Relaxed structures from a DFT study of interstitial H near the interface of amorphous Al2O3 on amorphous InGaZn4O7

They can include metastable forms and reference structures, such as a clean host or a free molecule. Learned potentials proposed many of the starting structures, and made any amorphous part.

A periodic cell (Al52Ga11HIn11O155Zn44, charge +1), relaxed in r2SCAN:
274
Lattice="11 0 0 0 11 0 0 0 25.5228" pbc="T T T"
O 2.172 0.328 0.012
Al 3.617 1.358 0.066
Zn 3.559 4.389 0.072
Zn 0.55 1.328 0.243
O 5.504 3.87 0.179
O 8.575 7.772 0.182
Al 10.672 4.579 0.366
Zn 2.243 6.97 0.393
Zn 5.091 8.639 0.391
Ga 6.636 0.503 0.526
Zn 10.521 7.91 0.485
O 7.005 9.735 0.581
In 7.569 5.823 0.68
O 3.208 8.844 0.8
Zn 8.618 2.294 1.432
O 6.011 7.205 1.432
O 2.993 5.604 1.455
O 3.961 1.868 1.721
O 10.42 1.552 1.858
O 6.877 1.364 2.129
O 7.767 3.975 2.07
O 0.878 7.604 2.1
In 7.753 8.456 2.13
O 10.853 4.471 2.155
In 5.707 3.196 2.288
Zn 4.469 6.52 2.395
Zn 1.356 5.697 2.599
O 8.683 6.591 2.559
Zn 2.377 8.895 2.654
Zn 10.739 10.891 2.824
O 9.553 9.358 2.964
Ga 3.061 0.949 3.074
O 1.688 10.676 3.055
Zn 0.343 2.775 3.183
O 4.883 4.88 3.336
In 8.954 4.816 3.645
Zn 10.503 7.688 3.553
O 3.81 7.906 3.639
O 6.963 9.581 3.667
O 2.171 2.431 3.822
O 4.421 10.976 3.83
Zn 6.33 0.617 3.86
O 5.492 2.509 4.398
O 1.964 5.462 4.457
Zn 5.273 8.959 4.462
Ga 8.665 10.013 4.614
O 10.213 3.365 4.722
In 3.442 3.845 4.68
O 10.305 0.158 4.809
Zn 5.75 5.762 4.846
O 0.951 8.372 4.858
O 9.971 6.304 5.038
Zn 2.628 7.292 5.097
O 7.577 5.021 5.281
Zn 1.044 10.317 5.251
O 7.686 0.435 5.363
O 6.372 7.391 5.587
Zn 4.339 0.547 5.699
In 0.393 4.825 5.758
O 8.947 8.637 5.807
Zn 9.456 1.581 5.907
Ga 8.148 6.864 5.922
O 4.662 4.669 6.109
O 2.487 0.255 6.19
In 6.473 3.252 6.181
O 5.07 9.762 6.232
In 10.779 7.949 6.613
O 1.867 3.585 6.659
O 3.296 7.719 6.851
Zn 6.675 10.786 6.921
O 5.445 1.46 7.048
Zn 1.551 1.664 6.997
O 8.232 2.481 7.132
Zn 5.396 8.148 7.262
O 0.613 6.166 7.436
O 0.819 9.513 7.442
Zn 2.894 9.606 7.398
O 10.747 1.496 7.583
O 8.77 6.89 7.74
Zn 4.702 5.119 7.993
O 6.271 4.037 8.218
Zn 2.381 6.801 8.245
O 6.802 9.592 8.434
Zn 9.732 2.878 8.52
Ga 2 3.841 8.516
Zn 4.267 1.181 8.558
O 5.611 6.757 8.564
Zn 0.087 10.852 8.616
Zn 7.021 2.336 8.762
Zn 7.316 5.635 8.848
O 2.625 2.145 8.915
Zn 10.264 5.735 8.932
O 3.899 10.298 8.945
O 3.14 5.117 9.155
In 8.407 8.5 9.18
O 8.815 4.482 9.316
O 0.411 4.005 9.392
O 9.554 10.166 9.691
O 5.715 1.388 9.917
O 2.394 7.725 9.878
O 8.581 2.051 10.061
Zn 5.727 10.212 10.059
O 10.434 7.184 10.22
O 1.22 10.984 10.227
O 7.548 7.077 10.442
Zn 5.548 7.297 10.418
In 2.88 9.615 10.702
Ga 8.587 0.386 10.823
In 2.195 1.702 10.97
Ga 1.071 7.284 11.042
Ga 8.465 3.697 11.065
Zn 3.47 5.112 11.209
Zn 0.422 4.38 11.344
O 4.783 8.842 11.3
O 7.188 10.387 11.344
Ga 5.478 2.453 11.37
O 6.649 3.894 11.353
Zn 10.834 10.062 11.381
O 3.791 3.194 11.639
Zn 9.011 6.958 11.748
O 9.633 4.963 11.802
O 3.48 0.324 11.881
O 4.943 6.126 11.944
O 1.681 5.763 12.015
O 1.2 8.843 12.019
O 9.807 0.476 12.185
O 0.812 2.676 12.16
O 9.359 8.685 12.62
Zn 6.49 5.312 12.739
O 8.554 2.733 12.905
Zn 4.66 7.783 13.005
Zn 7.693 9.566 13.005
O 5.721 1.587 13.099
Ga 10.273 2.023 13.145
Al 4.19 0.499 13.453
O 8.014 6.195 13.611
Zn 10.989 8.67 13.624
Zn 4.316 3.321 13.841
Zn 9.616 5.152 13.765
Al 1.852 5.997 13.949
O 2.923 7.438 13.908
Ga 7.163 2.436 14.054
O 0.13 6.762 14.098
O 6.317 8.239 14.129
Zn 1.694 2.605 14.19
O 2.774 4.448 14.197
O 6.198 4.058 14.314
O 4.195 9.902 14.333
O 0.325 1.193 14.353
O 10.712 3.771 14.372
O 3.397 1.646 14.455
O 7.137 10.587 14.616
Al 2.806 8.845 14.94
O 1.215 9.601 14.856
Al 7.59 7.267 14.964
Al 5.747 9.661 15.244
Al 0.352 10.992 15.551
O 7.982 1.867 15.673
O 9.075 7.869 15.795
O 1.364 5.665 15.88
Al 10.894 6.825 15.9
O 9.682 10.438 15.926
Al 8.073 0.139 15.964
Al 5.867 4.735 16.035
O 4.331 5.759 16.013
Al 0.104 4.139 16.062
Al 3.011 4.427 16.104
O 1.67 3.158 16.211
O 4.609 3.322 16.155
O 6.925 6.286 16.284
O 9.868 5.504 16.447
O 5.277 0.111 16.54
O 3.112 8.291 16.584
O 6.29 8.82 16.712
Al 4.642 1.74 16.877
O 7.351 4.037 17.013
Al 9.728 9.011 16.97
O 0.804 0.495 17.101
O 10.178 3.082 17.144
O 0.294 8.173 17.051
Al 8.432 2.658 17.235
Al 1.546 1.965 17.505
Al 8.395 5.425 17.461
Al 3.576 6.511 17.48
O 7.679 10.925 17.701
Al 1.87 8.602 17.849
O 3.223 1.471 17.888
O 3.032 4.785 17.89
Al 6.412 7.46 17.868
Al 6.041 10.189 17.963
O 5.888 2.244 18.234
O 5.054 6.518 18.483
O 7.772 6.63 18.618
H 5.758 1.365 18.703
O 2.436 7.184 18.664
O 9.472 9.429 18.667
O 8.945 1.878 18.797
O 2.231 10.005 18.824
O 1.147 2.948 18.917
O 9.14 4.565 19.013
Al 10.291 3.156 19.052
O 5.928 8.813 19.106
Al 8.945 0.144 19.18
Al 3.315 0.329 19.236
O 5.115 0.153 19.337
Al 2.478 4.198 19.436
Al 5.644 3.183 19.735
O 3.871 3.148 20.094
O 6.446 4.708 20.055
O 1.132 5.285 20.082
Al 8.224 5.602 20.141
O 0.725 8.41 20.122
Al 9.997 8.48 20.05
Al 5.197 5.954 20.154
O 10.666 0.259 20.259
Al 2.027 6.957 20.368
Al 1.169 10.141 20.416
O 9.395 6.947 20.474
O 7.769 10.911 20.527
Al 5.013 8.655 20.618
O 3.568 5.612 20.673
O 2.44 0.414 20.779
O 10.531 3.047 20.898
Al 6.125 0.389 20.979
O 3.287 8.35 21.013
O 5.838 2.115 21.116
O 5.85 7.188 21.236
Al 0.581 4.356 21.447
Al 10.743 1.449 21.649
O 9.471 9.171 21.607
O 5.272 10.008 21.676
Al 4.158 2.669 21.856
O 8.362 5.537 22.017
O 2.202 3.745 22.076
O 1.815 6.638 22.166
Al 9.021 7.294 22.188
Al 8.437 10.52 22.192
O 0.933 10.059 22.355
O 9.238 1.163 22.516
Al 3.278 5.351 22.548
Al 2.33 0.317 22.582
O 3.935 1.158 22.765
O 4.702 4.1 22.821
Al 2.953 8.079 22.785
O 6.826 0.367 22.925
O 1.054 1.621 22.924
O 10.779 4.798 22.976
O 7.637 7.91 23.045
Al 5.968 7.225 23.127
O 4.197 6.845 23.198
O 10.428 7.501 23.276
O 7.539 3.383 23.404
Al 8.938 4.586 23.353
Al 10.617 9.31 23.403
Al 5.036 10.569 23.409
O 3.236 9.857 23.509
Al 7.903 1.671 23.559
Al 0.801 6.36 23.686
Al 1.63 3.263 23.805
O 8.956 9.97 23.866
Al 6.024 4.211 24.017
O 2.262 5.093 24.114
O 5.75 8.892 24.097
O 6.522 5.873 24.234
O 1.917 7.874 24.255
Al 7.714 8.899 24.562
O 3.017 2.739 24.771
Al 2.111 9.579 25.048
O 5.048 0.431 25.081
O 0.383 3.152 25.131
O 9.067 4.734 25.134
O 0.284 9.554 25.109
O 8.012 1.463 25.279
O 0.326 6.149 25.447

A periodic cell (Al52Ga11HIn11O155Zn44, charge -1), relaxed in r2SCAN:
274
Lattice="11 0 0 0 11 0 0 0 25.5228" pbc="T T T"
O 2.193 0.316 0.044
Zn 3.574 4.387 0.038
Al 3.631 1.35 0.062
Zn 0.567 1.322 0.205
O 5.519 3.873 0.182
O 8.585 7.764 0.198
Al 10.718 4.572 0.332
Zn 2.303 6.955 0.335
Zn 10.548 7.906 0.435
Zn 5.105 8.641 0.39
Ga 6.66 0.512 0.522
O 7.027 9.744 0.6
In 7.593 5.828 0.671
O 3.222 8.837 0.789
Zn 8.635 2.318 1.447
O 3.011 5.603 1.441
O 6.029 7.205 1.45
O 3.96 1.879 1.72
O 10.439 1.561 1.843
O 6.882 1.376 2.137
O 7.768 3.997 2.076
O 10.878 4.467 2.124
O 0.871 7.61 2.099
In 7.761 8.461 2.135
In 5.704 3.202 2.282
Zn 4.473 6.524 2.39
Zn 1.362 5.716 2.567
O 8.713 6.61 2.589
Zn 2.364 8.896 2.617
Zn 10.735 10.901 2.813
O 9.546 9.376 2.973
Ga 3.054 0.951 3.06
O 1.682 10.674 3.06
Zn 0.347 2.789 3.167
O 4.876 4.883 3.337
Zn 10.485 7.684 3.533
O 3.799 7.912 3.626
In 8.947 4.826 3.655
O 6.956 9.587 3.669
O 2.167 2.433 3.814
O 4.414 10.984 3.825
Zn 6.32 0.624 3.857
O 5.488 2.515 4.397
O 1.951 5.47 4.441
Zn 5.26 8.966 4.45
Ga 8.655 10.024 4.616
O 10.21 3.378 4.705
In 3.426 3.851 4.676
O 10.29 0.176 4.805
Zn 5.737 5.765 4.848
O 0.922 8.374 4.855
O 9.953 6.308 5.058
Zn 2.606 7.307 5.078
Zn 1.026 10.322 5.237
O 7.561 5.023 5.283
O 7.673 0.445 5.368
O 6.358 7.395 5.582
Zn 4.318 0.554 5.698
In 0.386 4.837 5.756
O 8.925 8.648 5.812
Zn 9.444 1.586 5.922
Ga 8.132 6.869 5.929
O 4.647 4.671 6.105
O 2.465 0.265 6.17
In 6.458 3.25 6.184
O 5.056 9.772 6.214
In 10.757 7.959 6.614
O 1.85 3.595 6.651
O 3.274 7.733 6.833
Zn 6.65 10.801 6.92
Zn 1.541 1.663 7.019
O 5.416 1.47 7.052
O 8.215 2.49 7.14
Zn 5.38 8.167 7.261
O 0.588 6.179 7.432
O 0.793 9.537 7.421
Zn 2.862 9.616 7.39
O 10.724 1.507 7.585
O 8.743 6.896 7.746
Zn 4.682 5.122 7.99
O 6.253 4.047 8.211
Zn 2.364 6.803 8.226
O 6.76 9.59 8.416
Zn 9.717 2.888 8.542
Ga 1.986 3.844 8.519
O 5.592 6.761 8.547
Zn 4.248 1.2 8.586
Zn 0.07 10.86 8.622
Zn 6.999 2.359 8.787
O 2.566 2.123 8.874
Zn 7.298 5.634 8.863
Zn 10.238 5.74 8.936
O 3.861 10.311 8.923
O 3.115 5.138 9.13
In 8.359 8.509 9.192
O 8.791 4.483 9.347
O 0.392 4.024 9.384
O 9.527 10.163 9.654
O 2.329 7.757 9.838
O 5.704 1.394 9.935
O 8.56 2.056 10.062
Zn 5.687 10.22 10.062
O 10.406 7.172 10.235
O 1.171 10.985 10.243
O 7.519 7.069 10.434
Zn 5.516 7.274 10.41
In 2.842 9.618 10.69
Ga 8.551 0.376 10.788
In 2.147 1.709 10.98
Ga 1.052 7.286 11.044
Ga 8.417 3.691 11.108
Zn 3.453 5.109 11.246
O 4.754 8.84 11.244
O 6.595 3.913 11.338
O 7.197 10.312 11.295
Ga 5.407 2.478 11.389
Zn 0.391 4.416 11.35
Zn 10.78 10.013 11.398
O 3.702 3.187 11.454
O 3.49 0.321 11.808
O 9.596 4.955 11.84
Zn 8.964 6.949 11.759
O 4.93 6.138 11.949
O 1.677 5.781 12.013
O 1.178 8.835 12.028
O 0.704 2.683 12.116
O 9.753 0.443 12.157
O 9.387 8.673 12.609
Zn 6.457 5.3 12.778
O 8.456 2.674 12.887
Zn 4.724 7.845 12.992
Zn 7.728 9.592 13.017
O 5.646 1.621 13.114
Ga 10.182 1.996 13.104
Al 4.118 0.541 13.416
O 7.987 6.239 13.608
Zn 10.979 8.621 13.68
Zn 9.644 5.265 13.805
O 2.968 7.533 13.821
Al 1.967 6.065 13.995
Ga 7.116 2.414 14.126
Zn 4.319 3.272 14.102
O 6.322 8.345 14.083
Zn 1.567 2.708 14.157
O 2.741 4.442 14.182
O 0.173 6.703 14.17
O 0.232 1.226 14.331
O 3.193 1.69 14.26
O 6.183 4.072 14.336
O 4.194 9.99 14.334
O 10.574 3.743 14.392
O 7.211 10.639 14.584
O 1.203 9.637 14.832
Al 2.818 8.909 14.904
Al 7.535 7.328 14.963
Al 5.763 9.805 15.257
Al 0.325 0.029 15.536
O 7.837 1.896 15.76
O 8.992 7.872 15.824
O 1.735 5.947 15.904
Al 8.058 0.171 16.017
O 4.324 5.733 16.007
Al 0.149 6.731 15.998
O 9.679 10.447 15.96
Al 10.813 3.814 16.119
Al 2.949 4.481 16.145
Al 5.886 4.813 16.059
O 4.579 3.291 16.171
O 6.774 6.415 16.225
O 1.535 3.262 16.267
O 5.428 0.278 16.455
O 3.086 8.313 16.518
O 10.087 5.447 16.555
O 6.229 8.911 16.709
O 7.419 4.195 16.932
O 0.839 0.648 17.002
O 0.283 8.17 17.043
Al 9.701 8.986 16.972
Al 4.862 1.819 17.113
O 9.862 2.94 17.24
Al 3.547 6.548 17.431
Al 7.983 2.578 17.497
Al 8.577 5.368 17.546
Al 1.677 1.996 17.557
O 7.687 10.953 17.747
Al 6.45 7.506 17.821
Al 1.873 8.641 17.784
O 3.324 1.46 17.929
O 3.062 4.786 17.934
Al 5.902 10.234 18.013
H 4.142 9.816 18.092
O 6.203 2.41 18.174
O 5.041 6.615 18.467
O 7.813 6.608 18.548
O 2.419 7.234 18.634
O 9.508 9.44 18.686
O 1.901 10.075 18.736
O 1.124 2.961 18.934
O 8.803 1.897 19.047
Al 3.422 0.03 19.059
Al 10.216 3.073 19.092
O 9.182 4.581 19.106
Al 8.886 0.132 19.211
O 6.162 8.834 19.162
O 5.217 0.295 19.401
Al 2.534 4.208 19.494
Al 5.779 3.096 19.718
O 6.478 4.712 20.046
O 3.993 3.155 20.108
O 1.147 5.32 20.076
Al 5.207 5.941 20.095
Al 10.01 8.509 20.086
Al 8.185 5.634 20.154
O 0.727 8.384 20.242
O 10.673 0.275 20.303
Al 2.034 6.989 20.343
Al 1.152 10.159 20.387
O 9.323 7.005 20.483
O 3.583 5.6 20.646
Al 5.132 8.649 20.587
O 7.81 10.863 20.617
O 2.579 0.239 20.713
Al 6.154 0.394 20.902
O 10.529 3.047 20.942
O 3.382 8.335 20.973
O 5.99 2.138 21.197
O 5.895 7.137 21.227
Al 0.571 4.38 21.416
Al 10.758 1.448 21.674
O 9.529 9.188 21.677
O 5.374 9.988 21.689
Al 4.323 2.64 21.829
O 2.188 3.795 22.041
O 8.379 5.549 22.041
O 1.864 6.655 22.155
Al 9.039 7.301 22.209
Al 8.45 10.519 22.257
O 0.976 10.07 22.381
Al 2.413 0.289 22.489
Al 3.298 5.347 22.511
O 9.28 1.161 22.591
O 4.002 1.153 22.742
Al 3.005 8.086 22.741
O 4.723 4.093 22.833
O 1.137 1.611 22.876
O 6.869 0.346 23.046
O 10.8 4.828 22.968
Al 5.993 7.217 23.109
O 7.656 7.919 23.056
O 4.229 6.837 23.188
Al 8.975 4.588 23.349
O 10.451 7.495 23.3
O 7.569 3.395 23.435
Al 10.643 9.315 23.377
Al 5.101 10.576 23.394
O 3.293 9.858 23.497
Al 7.925 1.682 23.588
Al 1.676 3.242 23.747
Al 0.839 6.364 23.659
O 8.991 9.955 23.923
Al 6.047 4.219 24.018
O 2.3 5.091 24.102
O 5.781 8.875 24.121
O 1.96 7.883 24.228
O 6.538 5.88 24.251
Al 7.724 8.899 24.574
O 3.037 2.725 24.758
Al 2.141 9.583 25.008
O 5.062 0.422 25.103
O 0.409 3.141 25.08
O 9.102 4.742 25.136
O 0.318 9.548 25.103
O 8.041 1.491 25.314
O 0.377 6.146 25.436

A periodic cell (Al52Ga11HIn11O155Zn44, charge -1), relaxed in r2SCAN:
274
Lattice="11 0 0 0 11 0 0 0 25.5228" pbc="T T T"
Zn 3.535 4.404 0.046
Zn 0.543 1.367 0.127
O 5.484 3.876 0.161
O 8.521 7.742 0.18
Zn 2.232 6.949 0.349
Al 10.638 4.608 0.359
Zn 10.48 7.891 0.449
Zn 5.056 8.675 0.376
Ga 6.639 0.501 0.494
In 7.501 5.814 0.642
O 6.976 9.723 0.582
O 3.172 8.836 0.785
Zn 8.611 2.316 1.42
O 2.969 5.607 1.449
O 5.981 7.205 1.43
O 3.939 1.85 1.669
O 10.427 1.569 1.812
O 6.867 1.364 2.115
O 7.736 3.996 2.06
O 0.844 7.595 2.109
In 7.725 8.451 2.118
O 10.817 4.489 2.153
In 5.675 3.181 2.252
Zn 4.44 6.521 2.383
Zn 1.334 5.707 2.587
O 8.691 6.625 2.607
Zn 2.336 8.883 2.612
Zn 10.703 10.902 2.754
O 9.524 9.378 2.943
Ga 3.044 0.949 3.018
O 1.66 10.675 3.034
Zn 0.328 2.776 3.15
O 4.86 4.874 3.316
Zn 10.445 7.677 3.526
In 8.938 4.817 3.632
O 3.778 7.91 3.623
O 6.939 9.584 3.656
Zn 6.3 0.617 3.836
O 2.157 2.428 3.79
O 4.388 10.982 3.815
O 5.473 2.509 4.375
O 1.945 5.457 4.45
Zn 5.25 8.954 4.433
Ga 8.647 10.024 4.592
O 10.199 3.359 4.705
In 3.426 3.835 4.661
O 10.284 0.172 4.776
Zn 5.739 5.744 4.822
O 0.913 8.376 4.848
O 9.949 6.296 5.061
Zn 2.594 7.297 5.076
Zn 1.038 10.331 5.139
O 7.668 0.449 5.343
O 7.56 5.004 5.272
O 6.354 7.376 5.565
Zn 4.292 0.527 5.689
In 0.376 4.815 5.753
O 8.921 8.645 5.788
Zn 9.444 1.581 5.901
Ga 8.132 6.86 5.907
O 4.649 4.656 6.093
O 2.436 0.226 6.164
In 6.455 3.233 6.17
O 5.067 9.76 6.197
In 10.754 7.952 6.601
O 1.842 3.571 6.65
O 3.274 7.718 6.828
Zn 6.649 10.803 6.895
O 5.399 1.461 7.024
Zn 1.536 1.641 7.012
O 8.215 2.471 7.137
Zn 5.362 8.154 7.238
O 0.59 6.161 7.428
Zn 2.828 9.595 7.394
O 0.794 9.466 7.499
O 10.722 1.482 7.585
O 8.748 6.894 7.731
Zn 4.699 5.124 7.972
O 6.269 4.043 8.203
Zn 2.357 6.791 8.222
O 6.771 9.621 8.414
Zn 9.73 2.871 8.538
Ga 2.002 3.827 8.513
O 5.617 6.762 8.533
Zn 4.26 1.182 8.572
Zn 0.075 10.842 8.628
Zn 7.021 2.355 8.782
Zn 7.325 5.627 8.839
O 2.577 2.103 8.868
Zn 10.271 5.723 8.942
O 3.867 10.295 8.903
O 3.135 5.12 9.117
In 8.356 8.513 9.151
O 8.816 4.474 9.341
O 0.422 4.002 9.409
O 9.54 10.141 9.676
O 5.718 1.397 9.921
O 2.402 7.709 9.858
O 8.588 2.048 10.068
Zn 5.715 10.231 10.064
O 10.465 7.138 10.248
O 1.182 10.968 10.251
O 7.553 7.074 10.419
Zn 5.544 7.269 10.395
In 2.865 9.605 10.671
Ga 8.588 0.373 10.806
In 2.163 1.698 10.968
Ga 8.448 3.684 11.108
Ga 1.108 7.254 11.053
Zn 3.488 5.112 11.222
O 4.788 8.841 11.229
O 6.626 3.907 11.349
O 7.213 10.34 11.318
Ga 5.424 2.482 11.376
Zn 0.433 4.403 11.374
Zn 10.803 9.967 11.396
O 3.719 3.188 11.456
Zn 9.004 6.937 11.731
O 3.525 0.318 11.774
O 9.631 4.941 11.844
O 4.964 6.138 11.946
O 1.226 8.809 12.027
O 0.734 2.66 12.144
O 1.728 5.766 12.05
O 9.798 0.417 12.176
O 9.444 8.644 12.618
Zn 6.489 5.301 12.787
O 8.484 2.651 12.882
Zn 4.761 7.857 12.972
Zn 7.779 9.568 12.997
O 5.659 1.622 13.106
Ga 10.205 1.974 13.119
Al 4.142 0.535 13.383
O 8.03 6.235 13.608
Zn 0.045 8.582 13.683
Zn 9.702 5.297 13.807
O 3.046 7.534 13.881
Al 2.044 6.073 14.045
Ga 7.133 2.409 14.106
Zn 1.58 2.712 14.145
Zn 4.334 3.239 14.117
O 6.384 8.34 14.055
O 3.19 1.663 14.232
O 2.75 4.425 14.237
O 0.259 6.683 14.243
O 6.197 4.056 14.338
O 4.258 9.983 14.285
O 0.212 1.265 14.424
O 10.589 3.76 14.401
O 7.27 10.645 14.568
O 1.273 9.642 14.787
Al 2.889 8.937 14.931
Al 7.587 7.326 14.967
Al 5.823 9.789 15.208
Al 0.411 0 15.544
O 7.844 1.896 15.747
O 9.064 7.839 15.833
Al 8.171 0.186 15.956
O 4.356 5.67 16.017
O 1.868 6.031 15.997
O 9.76 10.431 15.952
Al 10.816 3.785 16.126
Al 5.918 4.775 16.062
Al 0.241 6.744 16.078
O 4.599 3.21 16.186
Al 2.994 4.412 16.173
O 6.798 6.38 16.191
O 1.536 3.231 16.276
O 5.378 0.176 16.466
O 10.172 5.437 16.61
O 3.205 8.476 16.588
O 6.363 8.867 16.638
O 1.008 0.497 17.04
O 7.444 4.173 16.959
Al 9.752 8.975 16.972
O 0.377 8.245 17.067
Al 4.864 1.74 17.172
O 9.877 2.884 17.237
Al 3.492 6.498 17.403
Al 7.987 2.54 17.506
Al 1.67 1.972 17.57
Al 8.621 5.348 17.556
O 7.754 10.98 17.683
Al 6.434 7.423 17.77
O 3.04 4.753 17.943
Al 1.979 8.756 17.863
Al 6.108 10.181 17.898
O 3.323 1.564 18.047
O 6.214 2.362 18.209
O 5.028 6.527 18.418
O 7.834 6.604 18.523
O 2.43 7.255 18.624
O 9.459 9.415 18.666
O 1.101 2.93 18.939
O 6.027 8.764 19.047
O 2.283 10.095 18.951
O 5.148 0.062 19.115
O 8.793 1.889 19.058
Al 10.213 3.047 19.109
O 9.193 4.562 19.112
Al 8.895 0.128 19.252
Al 3.388 0.445 19.471
Al 2.531 4.216 19.519
Al 5.837 3.167 19.724
O 6.503 4.768 20.042
O 4.061 3.264 20.101
O 1.113 5.316 20.052
Al 8.194 5.634 20.146
Al 5.171 5.94 20.081
Al 9.977 8.51 20.073
O 0.708 8.438 20.167
O 10.583 0.228 20.266
Al 2.017 6.985 20.332
Al 1.118 10.174 20.442
O 9.355 6.978 20.475
Al 5.061 8.657 20.549
O 7.678 10.831 20.546
O 3.534 5.632 20.637
Al 5.982 0.409 20.698
H 4.253 1.052 20.776
O 2.198 0.52 20.884
O 10.516 3.008 20.948
O 3.326 8.345 20.986
O 6.114 2.145 21.142
O 5.839 7.165 21.196
Al 0.518 4.383 21.402
O 9.428 9.175 21.639
O 5.303 10.025 21.622
Al 10.728 1.405 21.688
Al 4.363 2.485 21.766
O 2.11 3.792 22.028
O 8.341 5.557 22.028
O 1.797 6.665 22.135
Al 8.997 7.309 22.192
Al 8.322 10.497 22.216
O 0.852 10.104 22.434
O 9.195 1.119 22.521
Al 3.257 5.292 22.491
Al 2.278 0.348 22.662
Al 2.966 8.052 22.746
O 4.677 4.008 22.791
O 3.908 1.169 22.948
O 0.99 1.644 23.032
O 10.746 4.835 22.957
O 7.598 7.908 23.034
O 6.809 0.307 23.101
Al 5.937 7.202 23.084
O 4.182 6.788 23.162
Al 8.922 4.595 23.346
O 10.396 7.506 23.292
O 7.535 3.383 23.422
Al 10.556 9.319 23.42
Al 5.049 10.576 23.373
O 3.224 9.824 23.473
Al 7.876 1.66 23.557
Al 0.787 6.37 23.647
Al 1.593 3.299 23.769
O 8.917 9.944 23.903
Al 5.992 4.191 23.977
O 2.247 5.104 24.085
O 5.711 8.852 24.086
O 6.482 5.856 24.207
O 1.914 7.861 24.229
Al 7.657 8.884 24.555
O 2.922 2.769 24.827
Al 2.085 9.555 25.002
O 5.022 0.359 25.131
O 0.331 3.203 25.11
O 9.037 4.77 25.132
O 0.258 9.519 25.134
O 8.019 1.488 25.291
O 0.321 6.158 25.433
O 2.147 0.314 25.458
Al 3.599 1.348 25.504
